Relaxed point defects in NbSeF9 (R3)

Each is one defect in a periodic cell, named by the atoms that it adds and removes. Nearby atoms may have rearranged, and its site needn't be the most stable one. Unless it was free, the lattice is the bulk crystal's, which may come from another functional.

One F vacancy (F71Nb8Se8, charge +1), loosely relaxed in r2SCAN+rVV10:
87
Lattice="6.2576 -3.6129 9.5398 -6.2576 -3.6129 9.5398 0 -7.2257 -9.5398" pbc="T T T"
F -0.004 -4.292 -5.397
F 1.322 -9.112 -3.273
F -1.891 -7.503 -3.272
F 0.86 -5.535 -3.188
Se 0.036 -7.316 -2.015
F -0.856 -6.131 -1.194
F -0.572 -8.57 -1.026
F 1.406 -7.097 -1.019
F -3.332 -7.687 -0.803
F 2.086 -9.796 -0.622
F 1.163 -4.156 -0.555
Nb 2.633 -4.14 0.61
F -0.761 -1.466 1.06
F 5.355 -9.612 1.199
F -4.76 -10.807 1.329
F -2.576 -6.244 1.388
F 0.372 -9.929 1.523
F -4.838 -7.867 1.532
F 2.125 -5.705 1.527
F 2.924 -11.105 1.683
F 3.029 -8.324 1.726
F -0.763 -4.155 1.672
F -2.539 -9.33 1.827
F 1.802 -3.059 1.954
Se -1.665 -2.995 2.546
Se 4.398 -8.171 2.726
Se -3.016 -10.622 2.814
F 1.07 -7.804 3.401
F -1.406 -6.798 3.637
F -2.175 -4.165 3.682
F -1.636 -10.493 3.811
F 3.668 -7.033 3.771
F 1.128 -11.182 4.15
F -4.095 -6.25 4.147
F 0.113 -2.664 4.065
F 3.427 -9.712 4.189
F -3.799 -8.973 4.197
F 0.721 -5.047 4.226
F 2.719 -1.799 4.245
F 3.18 -4.247 4.369
Nb 0.085 -6.976 4.742
Nb 1.696 -3.27 4.962
Nb 2.635 -11.17 5.275
Nb -4.713 -7.585 5.312
F -0.521 -8.548 5.603
F 1.704 -6.935 5.842
F -0.811 -5.923 6.154
F 2.127 -12.671 6.276
F 1.887 -9.864 6.421
F -3.173 -7.555 6.428
F -5.748 -6.437 6.364
F -0.506 -11.378 6.544
F 1.683 -4.29 6.537
F -2.779 -10.442 6.558
F 4.133 -8.051 6.55
F 4.065 -5.593 6.563
F -3.342 -4.684 6.584
F -1.289 -3.346 6.622
Se -1.354 -10.243 7.495
Se 3.393 -6.842 7.505
Se -1.994 -4.548 7.626
F 4.768 -3.696 8.397
F 0.752 -12.978 8.612
F -1.846 -11.419 8.607
F 4.679 -6.808 8.62
F -5.225 -4.903 8.572
F -2.744 -3.392 8.626
F 2.625 -8.576 8.819
F 0.422 -10.132 8.864
F -2.569 -8.895 8.916
F -0.145 -4.197 8.869
F 2.315 -5.298 8.992
F -2.885 -6.206 9.191
Nb -6.229 -3.622 9.507
Nb 2.109 -10.126 9.955
Nb 1.429 -3.899 10.071
F 1.176 -8.786 11.076
F 3.205 -6.801 11.11
F 0.663 -5.399 11.129
F -1.97 -7.651 11.237
F -1.203 -10.535 11.293
F -2.251 -4.551 11.347
Se 0.003 -7.243 12.398
F 1.434 -6.983 13.297
F -0.432 -8.585 13.362
F -0.885 -6.149 13.362
F 3.556 -5.172 13.567

One F vacancy (F71Nb8Se8, charge -1), loosely relaxed in r2SCAN+rVV10:
87
Lattice="6.2576 -3.6129 9.5398 -6.2576 -3.6129 9.5398 0 -7.2257 -9.5398" pbc="T T T"
F 1.202 -8.809 -3.154
F 0.633 -5.437 -3.234
F -1.975 -7.809 -2.861
Se -0.049 -7.246 -1.93
F 1.386 -6.93 -1.037
F -0.945 -6.114 -1.009
F -0.449 -8.537 -0.879
F 2.122 -9.819 -0.71
F 1.187 -4.064 -0.731
F -3.356 -7.783 -0.567
F 5.393 -9.521 1.111
F -4.677 -10.617 1.19
F -0.648 -1.375 1.238
F 2.786 -8.06 1.37
F 0.381 -9.891 1.505
F -2.597 -6.162 1.521
F 1.998 -5.438 1.488
F 1.884 -2.679 1.608
F 2.986 -10.976 1.706
F -2.451 -9.197 1.743
F -4.896 -7.775 1.713
F -0.549 -4.096 1.673
Se 4.158 -7.874 2.476
Se -3.001 -10.478 2.729
Se -1.355 -3.009 2.732
F 3.327 -6.814 3.626
F -1.494 -7.484 3.708
F -1.888 -4.296 3.724
F -1.647 -10.355 3.773
F 1.079 -8.551 3.826
F 0.631 -5.752 3.797
F -3.601 -12.225 4.146
F 1.305 -11.315 4.14
F 6.106 -7.782 4.083
F -4.148 -6.211 4.113
F 2.98 -4.087 4.065
F -3.968 -8.947 4.157
F 0.498 -2.969 4.218
F -2.555 -1.795 4.153
F 3.883 -10.068 4.55
Nb 0.06 -7.269 4.739
Nb -4.889 -7.533 5.237
Nb 2.156 -2.93 5.29
Nb 2.737 -11.336 5.365
F -0.638 -8.686 5.952
F 1.548 -7.102 6.046
F -0.898 -6.034 5.971
F 2.199 -12.906 6.271
F -5.857 -6.301 6.277
F 3.727 -2.62 6.273
F -3.371 -7.561 6.393
F 1.48 -4.297 6.412
F -0.552 -11.364 6.476
F -2.793 -10.34 6.523
F 1.89 -10.076 6.497
F 3.879 -5.622 6.493
F -3.25 -4.759 6.52
F -1.227 -3.344 6.523
F 4.018 -8.078 6.551
Se -1.378 -10.258 7.482
Se 3.299 -6.863 7.511
Se -1.871 -4.59 7.509
F 0.627 -13.011 8.439
F -1.923 -11.493 8.521
F 4.659 -6.781 8.545
F 4.702 -3.877 8.496
F -2.646 -3.471 8.541
F -5.226 -4.896 8.615
F -2.596 -8.885 8.894
F 2.632 -8.623 8.873
F -2.752 -6.199 8.937
F -0.068 -4.207 8.91
F 0.442 -10.151 8.997
F 2.358 -5.292 9.056
Nb 0.001 -14.425 9.513
Nb -3.632 -7.615 10.016
Nb 2.095 -10.116 10.078
Nb 1.5 -3.835 10.095
F 1.17 -8.693 11.126
F -1.967 -7.533 11.102
F 0.772 -5.343 11.177
F 3.48 -6.664 11.319
F -2.197 -4.427 11.302
Se -0.029 -7.197 12.354
F -0.562 -8.542 13.259
F 1.381 -7.033 13.306
F -0.901 -6.091 13.335

One F vacancy (F71Nb8Se8, atomic moments summing to 0.9 μB), loosely relaxed in r2SCAN+rVV10:
87
Lattice="6.2576 -3.6129 9.5398 -6.2576 -3.6129 9.5398 0 -7.2257 -9.5398" pbc="T T T"
F -1.9 -7.556 -3.234
F 0.747 -5.467 -3.189
F 1.444 -8.85 -3.049
Se 0.049 -7.29 -1.965
F -0.876 -6.147 -1.095
F -0.505 -8.577 -0.982
F 1.422 -7.026 -0.984
F -3.282 -7.745 -0.703
F 2.142 -9.802 -0.589
F 1.208 -4.136 -0.638
F -0.795 -1.454 1.03
F 5.304 -9.593 1.148
F -4.805 -10.795 1.249
F 0.394 -9.936 1.537
F -2.554 -6.242 1.481
F 2.155 -5.578 1.519
F -4.829 -7.89 1.614
F -0.631 -4.132 1.649
F 2.942 -11.093 1.71
F -2.481 -9.336 1.746
F 2.949 -8.291 1.726
F 1.834 -2.845 1.747
Se -1.479 -2.996 2.607
Se 4.333 -8.163 2.716
Se -3 -10.611 2.783
F 1.029 -8.291 3.69
F -1.537 -7.276 3.742
F -1.965 -4.208 3.715
F -1.633 -10.413 3.787
F 3.584 -7.049 3.772
F 0.634 -5.513 3.935
F -3.471 -12.293 4.138
F 1.18 -11.281 4.114
F 6.146 -7.856 4.107
F -4.154 -6.24 4.104
F 0.342 -2.514 4.057
F -2.623 -1.623 4.05
F 3.467 -9.771 4.213
F -3.93 -8.971 4.22
F 3.201 -4.1 4.346
Nb 0.029 -7.121 4.758
Nb 1.894 -3.017 5.161
Nb 2.661 -11.234 5.272
Nb -4.796 -7.554 5.284
F -0.614 -8.612 5.883
F 1.577 -7.052 5.996
F -0.916 -5.948 6.061
F 2.144 -12.746 6.258
F -5.863 -6.38 6.286
F 1.877 -9.967 6.434
F -3.297 -7.478 6.435
F -0.554 -11.36 6.469
F -2.766 -10.275 6.533
F 4.047 -8.075 6.538
F 3.89 -5.619 6.511
F -3.305 -4.682 6.515
F 1.445 -4.277 6.54
F -1.268 -3.299 6.554
Se -1.336 -10.215 7.47
Se 3.308 -6.873 7.507
Se -1.945 -4.534 7.537
F 4.723 -3.713 8.352
F -1.901 -11.436 8.521
F 4.663 -6.787 8.546
F -5.267 -4.879 8.503
F -2.724 -3.397 8.548
F 0.687 -12.959 8.558
F 0.483 -10.184 8.94
F -2.518 -8.843 8.897
F 2.662 -8.63 8.876
F -0.123 -4.197 8.908
F 2.339 -5.309 9.016
F -2.822 -6.168 9.054
Nb 2.144 -10.165 10.028
Nb -3.592 -7.663 10.086
Nb 1.451 -3.902 10.083
F 1.198 -8.799 11.121
F -1.945 -7.545 11.184
F 3.35 -6.768 11.219
F 0.724 -5.416 11.154
F -1.268 -10.519 11.296
F -2.212 -4.547 11.338
Se 0.028 -7.243 12.398
F -0.471 -8.574 13.347
F 1.468 -7.053 13.302
F -0.814 -6.123 13.373
Nb -0.011 -7.224 19.004
